Relaxed surfaces of Sc3In2Te6 (C2/m)

Miller indices refer to the conventional cell with roughly a = 7.3 Å, b = 12.6 Å, c = 7.9 Å, beta = 108.0°. A slab's termination, or an adsorbate's site, needn't be the most stable one. Unless it was free, the lattice is the bulk crystal's, which may come from another functional.

A (001) slab (4 In, 6 Sc and 12 Te atoms), relaxed in r2SCAN:
22
Lattice="7.2773 0 0 -3.6387 6.3005 0 0 0 30.0326" pbc="T T F"
In 1.228 2.053 7.721
Te 6.05 2.08 9.657
Te 2.43 4.191 9.658
Te -1.213 6.275 9.734
Sc 7.254 0.009 11.288
Sc 3.623 2.112 11.289
Sc 0.023 4.139 11.28
Te 1.191 2.114 13.04
Te 4.832 4.152 13.022
Te 1.244 6.282 13.02
In 6.03 2.091 15.017
In 2.433 4.209 15.016
Te 7.218 0.018 17.012
Te 3.631 2.148 17.011
Te -0.006 4.186 16.993
Sc 4.84 4.189 18.744
Sc 1.208 6.292 18.744
Sc 1.163 2.162 18.752
Te 2.399 0.025 20.298
Te 6.032 2.109 20.375
Te 2.413 4.22 20.375
In -0.043 4.247 22.311

A (131) slab (8 In, 12 Sc and 24 Te atoms), relaxed in r2SCAN:
44
Lattice="9.9171 0 0 4.6096 11.4317 0 0 0 24.3343" pbc="T T F"
Te 11.751 5.457 7.278
Te 3.6 1.724 7.406
Te 9.987 9.256 7.381
In 13.107 8.42 7.547
In 4.947 4.656 7.558
Te 8.162 3.846 7.697
Te 6.426 7.642 7.671
Te 4.657 11.414 7.676
Sc 10.863 2.773 7.866
Sc 9.168 6.532 7.891
Sc 7.347 10.424 7.926
In 4.035 1.908 10.406
In 10.443 9.502 10.382
Sc 9.903 0.016 10.603
Sc 8.128 3.814 10.627
Sc 6.388 7.592 10.621
Te 10.917 2.754 10.685
Te 5.4 4.827 10.715
Te 9.138 6.623 10.707
Te 3.65 8.693 10.733
Te 7.42 10.416 10.741
Te 7.138 1.027 10.762
Te 0.079 0.059 13.619
Te 4.479 2.133 13.649
Te 8.259 3.859 13.572
Te 2.67 5.902 13.593
Te 6.44 7.625 13.601
Te 10.869 9.695 13.627
Sc 7.268 1.072 13.707
Sc 5.493 4.871 13.731
Sc 3.701 8.726 13.714
In 1.445 2.978 13.928
In 9.563 6.816 13.952
Sc 2.742 5.894 16.408
Sc 10.838 9.786 16.444
Sc 4.533 2.113 16.469
Te 7.235 1.041 16.637
Te 5.432 4.904 16.658
Te 3.663 8.676 16.664
In 0.533 0.23 16.776
In 6.899 7.898 16.788
Te 1.88 3.162 16.929
Te 10.019 7.062 16.954
Te 8.255 10.861 17.057

A (10-1) slab (8 In, 12 Sc and 24 Te atoms), relaxed in r2SCAN:
44
Lattice="8.9733 0 0 0 12.6009 0 0 0 24.4175" pbc="T T F"
Te 5.058 0 7.284
Te 4.996 4.189 7.43
Te 4.996 8.412 7.43
In 2.573 2.073 7.587
In 2.573 10.528 7.587
Te 8.942 0 7.706
Te 8.948 4.174 7.708
Te 8.948 8.427 7.708
Sc 6.92 2.118 7.913
Sc 6.974 6.3 7.942
Sc 6.92 10.483 7.913
In 4.506 4.198 10.439
In 4.506 8.402 10.439
Sc 0.005 4.16 10.644
Sc 0.005 8.441 10.644
Sc 0.011 0 10.661
Te 6.891 2.119 10.732
Te 6.891 10.482 10.732
Te 2.061 2.113 10.756
Te 2.048 6.3 10.831
Te 6.878 6.3 10.756
Te 2.061 10.487 10.756
Te 8.881 0 13.587
Te 4.051 0 13.662
Te 4.038 4.181 13.686
Te 8.869 4.187 13.662
Te 4.038 8.42 13.686
Te 8.869 8.414 13.662
Sc 1.951 2.14 13.774
Sc 1.945 6.3 13.757
Sc 1.951 10.461 13.774
In 6.423 2.102 13.979
In 6.423 10.499 13.979
Sc 3.956 0 16.475
Sc 4.01 4.183 16.504
Sc 4.01 8.418 16.504
Te 1.981 2.127 16.709
Te 1.988 6.3 16.712
Te 1.981 10.474 16.709
In 8.357 4.228 16.831
In 8.357 8.373 16.831
Te 5.933 2.112 16.988
Te 5.933 10.489 16.988
Te 5.872 6.3 17.134

A (110) slab (4 In, 6 Sc and 12 Te atoms), relaxed in r2SCAN:
22
Lattice="7.2757 0 0 -1.2269 7.8589 0 0 0 25.9158" pbc="T T F"
Te 0.1 7.512 7.332
Te 5.848 2.405 8.417
In 1.093 4.789 8.433
Sc 3.572 0.738 8.56
Te 3.678 6.351 9.549
Sc 0.018 0.235 9.825
Te 2.316 1.812 10.792
In 4.911 3.602 10.949
Te -0.061 5.816 11.32
Sc 2.383 7.303 12.046
Te 5.992 1.107 12.473
Te 3.697 5.049 13.442
Sc 6.078 6.711 13.87
Te 2.474 0.339 14.596
In 4.777 2.553 14.967
Te 0.097 4.344 15.124
Sc 2.395 5.92 16.091
Te 4.784 7.664 16.366
Sc 6.116 5.417 17.356
In 1.319 1.366 17.482
Te 3.84 3.75 17.498
Te 1.085 6.502 18.583

A (010) slab (8 In, 12 Sc and 24 Te atoms), relaxed in r2SCAN:
44
Lattice="8.9733 0 0 1.1487 12.2724 0 0 0 27.5009" pbc="T T F"
Te 5.157 3.404 7.318
Te 4.966 8.869 7.318
Sc 5.061 6.136 7.919
In 2.629 3.101 9.104
In 7.493 9.171 9.104
Te 6.829 0.129 9.624
Te 3.293 12.143 9.624
Sc 6.662 3.021 9.744
Te 7.208 5.928 9.674
Te 2.914 6.344 9.674
Sc 3.46 9.251 9.744
In 4.487 0 11.453
Sc 0 0 11.622
Te 8.91 2.935 11.616
Te 1.212 9.338 11.616
Te 4.65 3.169 11.718
Sc 5.061 6.136 11.679
Te 5.472 9.104 11.718
In 0.574 6.136 11.784
Te 6.779 0.059 13.75
Sc 6.913 2.961 13.75
Te 7.065 5.9 13.75
Te 3.057 6.372 13.75
Sc 3.209 9.311 13.75
Te 3.343 12.213 13.75
In 0.574 6.136 15.717
Te 4.65 3.169 15.783
Sc 5.061 6.136 15.821
Te 5.472 9.104 15.783
Sc 0 0 15.879
Te 8.91 2.935 15.885
Te 1.212 9.338 15.885
In 4.487 0 16.048
Sc 6.662 3.021 17.757
Te 7.208 5.928 17.827
Te 2.914 6.344 17.827
Sc 3.46 9.251 17.757
Te 6.829 0.129 17.877
Te 3.293 12.143 17.877
In 2.629 3.101 18.397
In 7.493 9.171 18.397
Sc 5.061 6.136 19.582
Te 5.157 3.404 20.183
Te 4.966 8.869 20.183

A (17-1) slab (14 In, 21 Sc and 42 Te atoms), relaxed in r2SCAN with the first 31 atoms held:
77
Lattice="8.9733 0 0 -4.7197 22.3819 0 0 0 28.0542" pbc="T T F"
In 0.574 4.704 11.718
Sc 5.061 4.714 11.753
Te 3.21 11.073 12.031
Te -0.913 11.29 11.967
Sc -2.764 17.664 12.3
Te 0.105 1.657 12.632
Te 4.956 1.874 12.568
Sc 3.105 8.232 12.846
In -1.382 8.243 12.882
Te -2.85 14.87 13.119
Te 1.235 14.57 13.207
In -0.233 21.198 13.445
Sc 4.254 21.208 13.48
Te 3 5.401 13.695
Te 7.122 5.185 13.758
Sc 1.149 11.776 14.027
Te 4.148 18.367 14.296
Te -0.702 18.151 14.359
Sc 7.017 2.344 14.574
In 2.531 2.355 14.609
Te 1.063 8.982 14.847
Te 5.147 8.682 14.935
Sc -0.807 15.32 15.208
In 3.679 15.31 15.172
Te 2.192 21.895 15.422
Te -2.658 21.679 15.486
Sc 5.061 5.888 15.754
Te -0.913 12.479 16.023
Te 3.21 12.263 16.087
Sc -2.764 18.838 16.301
In 1.723 18.848 16.336
Te -3.265 18.958 7.352
In 0.355 3.019 7.709
Te 2.715 9.499 7.913
Te 8.383 0.17 8.376
Sc -3.051 16.599 8.817
In -0.726 19.831 8.908
Te 5.913 13.76 9.121
Te 1.216 13.4 9.158
Sc 2.963 7.068 9.256
In 5.268 10.473 9.518
Sc 4.236 20.032 9.569
Te 2.841 4.261 9.714
Te 7.213 3.986 9.861
Sc 1.23 10.672 10.105
Te -0.731 16.99 10.309
Te 3.832 17.223 10.539
Sc 7.123 1.187 10.665
In 3.488 14.16 10.833
Te 5.169 7.53 10.882
Te 0.877 7.747 10.94
Sc -0.85 14.087 11.071
Te -2.666 20.507 11.454
Te 2.152 20.779 11.49
Te 0.145 2.774 16.564
Te 4.963 3.045 16.6
Sc 3.147 9.466 16.983
Te 1.42 15.805 17.114
In -1.191 9.392 17.221
Te -2.872 16.022 17.172
Sc 4.148 22.365 17.389
Te 7.439 6.329 17.515
Te 3.028 6.562 17.745
Sc 1.068 12.88 17.949
Te 4.057 19.566 18.193
Te -0.544 19.291 18.34
Sc 7.035 3.52 18.485
In 6.003 13.079 18.537
Sc -0.665 16.484 18.799
Te 5.358 9.792 18.933
Te 1.082 10.153 18.896
In 3.023 3.722 19.146
Sc 5.349 6.953 19.237
Te 7.608 1.001 19.678
Te -0.417 14.054 20.141
In 1.943 20.534 20.345
Te 5.562 4.595 20.702

A (20-1) slab (6 In, 9 Sc and 18 Te atoms), relaxed in r2SCAN with the first 11 atoms held:
33
Lattice="9.9171 0 0 -1.9116 9.7312 0 0 0 24.8486" pbc="T T F"
In 0.368 5.145 11.045
In 3.028 8.379 11.045
Te 0.789 2.088 11.913
Te 3.476 5.299 11.881
Te 6.109 8.555 11.913
Sc 3.519 2.505 12.842
Sc 6.226 5.795 12.842
Sc -1.042 9.016 12.842
Te 6.269 3.001 13.804
Te -0.961 6.212 13.771
Te 1.724 9.476 13.771
In 6.294 0.434 7.357
In 8.793 3.472 7.357
Te 9.38 0.442 7.876
Te 1.772 3.959 8.276
Te 4.462 7.23 8.276
Sc 1.754 1.337 9.414
Sc 4.381 4.555 9.375
Sc 7.031 7.752 9.414
Te 4.562 1.69 10.073
Te 7.226 4.929 10.073
Te -0.047 8.197 10.225
In 6.592 0.075 15.094
In 9.202 3.248 15.094
Te 2.466 3.474 15.431
Te 5.072 6.642 15.431
Te 9.775 0.117 15.73
Sc 2.816 0.811 16.259
Sc 5.284 3.812 16.294
Sc 7.753 6.811 16.259
Te 5.235 1.218 17.556
Te 7.82 4.36 17.556
Te -0.305 8.409 17.68
